Relaxed structures from a DFT study of the etch step Br2(g) → Br (on 1 Ga) + Br (on 1 N) (Br2 breaking its Br-Br bond) on bare GaN(10-10)

They can include metastable forms, forms that only their symmetry keeps from distorting, and reference structures, such as a clean host or a free molecule. Many lattices were held, and may come from another functional. Learned potentials proposed many of the starting structures, and made any amorphous part.

A slab (2 Br, 48 Ga and 48 N atoms), relaxed in r2SCAN+rVV10 with the first 48 atoms held:
98
Lattice="10.8451 0 0 -4.9375 9.0948 0 0 0 25" pbc="T T F"
N 8.517 0.959 6
N 0.464 2.475 6
N 3.256 3.991 6
N 6.048 5.507 6
N -2.005 7.022 6
N 0.787 8.538 6
Ga 1.319 0.9 6.248
Ga 4.111 2.416 6.248
Ga 6.903 3.932 6.249
Ga -1.15 5.448 6.248
Ga 1.642 6.963 6.248
Ga 4.434 8.479 6.248
Ga 6.825 0.746 6.797
Ga -1.228 2.262 6.797
Ga 1.564 3.777 6.797
Ga 4.356 5.293 6.797
Ga -3.697 6.809 6.797
Ga -0.904 8.325 6.797
N 3.105 0.939 6.881
N 5.897 2.455 6.882
N -2.155 3.97 6.882
N 0.637 5.486 6.881
N 3.429 7.002 6.881
N -4.624 8.518 6.881
N 7.118 0.207 8.729
N -0.935 1.723 8.729
N 1.857 3.238 8.729
N 4.649 4.754 8.729
N -3.404 6.27 8.729
N -0.612 7.786 8.729
Ga -0.011 0.02 8.779
Ga 2.781 1.536 8.779
Ga 5.574 3.052 8.779
Ga -2.48 4.567 8.779
Ga 0.313 6.083 8.779
Ga 3.105 7.599 8.779
N 1.699 0.199 9.649
Ga 8.215 1.515 9.622
N 4.491 1.715 9.649
Ga 0.163 3.03 9.622
N 7.283 3.232 9.65
Ga 2.955 4.546 9.622
N -0.77 4.747 9.649
Ga 5.747 6.062 9.622
N 2.023 6.262 9.649
Ga -2.306 7.577 9.622
N 4.815 7.778 9.649
Ga 0.486 9.093 9.622
Ga 1.398 0.75 11.511
N 8.517 0.954 11.485
Ga 4.19 2.271 11.514
N 0.466 2.469 11.481
Ga 6.977 3.787 11.508
N 3.26 3.989 11.485
Ga -1.074 5.309 11.501
N 6.053 5.506 11.48
Ga 1.721 6.825 11.508
N -2.003 7.02 11.476
Ga 4.514 8.331 11.514
N 0.784 8.535 11.481
Ga 6.805 0.773 12.357
N 3.088 0.97 12.407
Ga -1.239 2.282 12.352
N 5.886 2.48 12.41
Ga 1.554 3.794 12.352
N -2.159 3.989 12.401
Ga 4.346 5.327 12.356
N 0.623 5.498 12.401
Ga -3.707 6.848 12.365
N 3.412 7.025 12.41
Ga -0.933 8.359 12.365
N 6.204 8.546 12.408
N 7.45 6.244 14.226
N -0.597 7.763 14.225
N 7.132 0.174 14.254
N -0.911 1.697 14.264
Ga 5.587 3.01 14.349
N 1.861 3.202 14.265
Ga 8.333 4.529 14.286
N 4.667 4.723 14.252
Ga 0.358 6.087 14.285
Ga 2.792 1.464 14.354
Ga 3.125 7.562 14.35
Ga -4.901 9.062 14.354
Ga 5.339 0.134 14.895
Ga 8.139 1.645 14.893
Ga 0.093 3.153 14.911
Ga 2.884 4.68 14.89
Ga 5.676 6.204 14.894
N 4.486 1.713 15.147
N 7.288 3.226 15.145
N -0.788 4.775 15.124
N 2.019 6.252 15.145
Ga -2.343 7.645 15.053
N 4.814 7.778 15.146
N 1.717 0.16 15.159
Br -1.47 6.039 16.972
Br -2.291 7.57 18.726

A slab (2 Br, 48 Ga and 48 N atoms), relaxed in r2SCAN+rVV10 with the first 48 atoms held:
98
Lattice="10.8451 0 0 -4.9375 9.0948 0 0 0 25" pbc="T T F"
N 8.517 0.959 6
N 0.464 2.475 6
N 3.256 3.991 6
N 6.048 5.507 6
N -2.005 7.022 6
N 0.787 8.538 6
Ga 1.319 0.9 6.248
Ga 4.111 2.416 6.248
Ga 6.903 3.932 6.249
Ga -1.15 5.448 6.248
Ga 1.642 6.963 6.248
Ga 4.434 8.479 6.248
Ga 6.825 0.746 6.797
Ga -1.228 2.262 6.797
Ga 1.564 3.777 6.797
Ga 4.356 5.293 6.797
Ga -3.697 6.809 6.797
Ga -0.904 8.325 6.797
N 3.105 0.939 6.881
N 5.897 2.455 6.882
N -2.155 3.97 6.882
N 0.637 5.486 6.881
N 3.429 7.002 6.881
N -4.624 8.518 6.881
N 7.118 0.207 8.729
N -0.935 1.723 8.729
N 1.857 3.238 8.729
N 4.649 4.754 8.729
N -3.404 6.27 8.729
N -0.612 7.786 8.729
Ga -0.011 0.02 8.779
Ga 2.781 1.536 8.779
Ga 5.574 3.052 8.779
Ga -2.48 4.567 8.779
Ga 0.313 6.083 8.779
Ga 3.105 7.599 8.779
N 1.699 0.199 9.649
Ga 8.215 1.515 9.622
N 4.491 1.715 9.649
Ga 0.163 3.03 9.622
N 7.283 3.232 9.65
Ga 2.955 4.546 9.622
N -0.77 4.747 9.649
Ga 5.747 6.062 9.622
N 2.023 6.262 9.649
Ga -2.306 7.577 9.622
N 4.815 7.778 9.649
Ga 0.486 9.093 9.622
Ga 1.4 0.747 11.508
N 8.502 0.955 11.486
Ga 4.194 2.27 11.514
N 0.461 2.468 11.482
Ga 6.973 3.782 11.502
N 3.26 3.991 11.484
Ga -1.077 5.327 11.493
N 6.059 5.507 11.482
Ga 1.724 6.831 11.507
N -1.996 7.037 11.489
Ga 4.5 8.336 11.513
N 0.783 8.532 11.48
Ga 9.596 2.274 12.342
Ga 1.552 3.798 12.341
Ga 6.786 0.76 12.401
N 3.086 0.968 12.395
N 5.891 2.482 12.398
N -2.149 3.997 12.399
Ga 4.345 5.334 12.355
N 0.612 5.498 12.407
Ga -3.707 6.855 12.353
N 3.41 7.028 12.415
Ga -0.907 8.375 12.407
N 6.198 8.547 12.405
N 1.867 3.2 14.245
Ga 8.281 4.517 14.244
N 4.686 4.723 14.236
N -3.386 6.252 14.248
N 7.099 0.176 14.253
Ga 2.836 1.471 14.332
N 9.908 1.69 14.265
Ga 5.58 2.988 14.338
Ga 0.391 6.149 14.261
N -0.583 7.793 14.278
Ga 5.925 9.058 14.343
Ga 3.108 7.587 14.372
Ga 8.101 1.62 14.913
Ga 0.134 3.071 14.888
Ga 2.912 4.659 14.877
Ga 5.667 6.204 14.893
Ga -2.351 7.707 14.96
N 1.7 0.195 15.141
N 4.48 1.732 15.127
N 7.288 3.229 15.143
N -0.775 4.75 15.095
N 2.039 6.218 15.117
N 4.813 7.778 15.152
Ga 5.383 0.108 15.263
Br -1.125 5.374 16.877
Br 0.988 8.645 17.46

A slab (2 Br, 48 Ga and 48 N atoms), relaxed in r2SCAN+rVV10 with the first 48 atoms held:
98
Lattice="10.8451 0 0 -4.9375 9.0948 0 0 0 25" pbc="T T F"
N 8.517 0.959 6
N 0.464 2.475 6
N 3.256 3.991 6
N 6.048 5.507 6
N -2.005 7.022 6
N 0.787 8.538 6
Ga 1.319 0.9 6.248
Ga 4.111 2.416 6.248
Ga 6.903 3.932 6.249
Ga -1.15 5.448 6.248
Ga 1.642 6.963 6.248
Ga 4.434 8.479 6.248
Ga 6.825 0.746 6.797
Ga -1.228 2.262 6.797
Ga 1.564 3.777 6.797
Ga 4.356 5.293 6.797
Ga -3.697 6.809 6.797
Ga -0.904 8.325 6.797
N 3.105 0.939 6.881
N 5.897 2.455 6.882
N -2.155 3.97 6.882
N 0.637 5.486 6.881
N 3.429 7.002 6.881
N -4.624 8.518 6.881
N 7.118 0.207 8.729
N -0.935 1.723 8.729
N 1.857 3.238 8.729
N 4.649 4.754 8.729
N -3.404 6.27 8.729
N -0.612 7.786 8.729
Ga -0.011 0.02 8.779
Ga 2.781 1.536 8.779
Ga 5.574 3.052 8.779
Ga -2.48 4.567 8.779
Ga 0.313 6.083 8.779
Ga 3.105 7.599 8.779
N 1.699 0.199 9.649
Ga 8.215 1.515 9.622
N 4.491 1.715 9.649
Ga 0.163 3.03 9.622
N 7.283 3.232 9.65
Ga 2.955 4.546 9.622
N -0.77 4.747 9.649
Ga 5.747 6.062 9.622
N 2.023 6.262 9.649
Ga -2.306 7.577 9.622
N 4.815 7.778 9.649
Ga 0.486 9.093 9.622
Ga 1.397 0.756 11.508
N 8.519 0.955 11.482
Ga 4.19 2.276 11.51
N 0.466 2.472 11.482
Ga 6.98 3.788 11.511
N 3.258 3.99 11.483
Ga -1.071 5.303 11.511
N 6.049 5.506 11.481
Ga 1.72 6.824 11.511
N -2.004 7.02 11.48
Ga 4.511 8.333 11.51
N 0.788 8.538 11.481
Ga 6.807 0.779 12.356
N 3.09 0.963 12.407
Ga -1.246 2.295 12.35
N 5.882 2.481 12.41
Ga 1.545 3.814 12.352
N 8.674 3.995 12.404
Ga 4.341 5.328 12.357
N 0.624 5.515 12.405
Ga -3.71 6.837 12.359
N 3.415 7.03 12.411
Ga -0.922 8.351 12.358
N -4.635 8.543 12.407
N -0.924 1.7 14.25
N 7.449 6.237 14.241
N -0.588 7.761 14.239
N 7.131 0.181 14.253
Ga 2.82 1.523 14.318
Ga 5.591 3.021 14.348
N 1.87 3.216 14.25
Ga 8.378 4.531 14.339
N 4.665 4.73 14.254
Ga 0.339 6.054 14.342
Ga 3.12 7.566 14.35
Ga 5.885 9.077 14.317
Ga 5.344 0.141 14.895
Ga 8.134 1.659 14.893
Ga 0.08 3.182 14.887
Ga 2.879 4.691 14.893
Ga 5.67 6.205 14.9
Ga -2.341 7.641 14.951
N 1.703 0.191 15.063
N 7.28 3.234 15.15
N -0.775 4.758 15.135
N 4.489 1.72 15.153
N 2.024 6.265 15.153
N 4.812 7.784 15.153
Br -2.74 8.417 17.279
Br -2.062 7.208 19.309
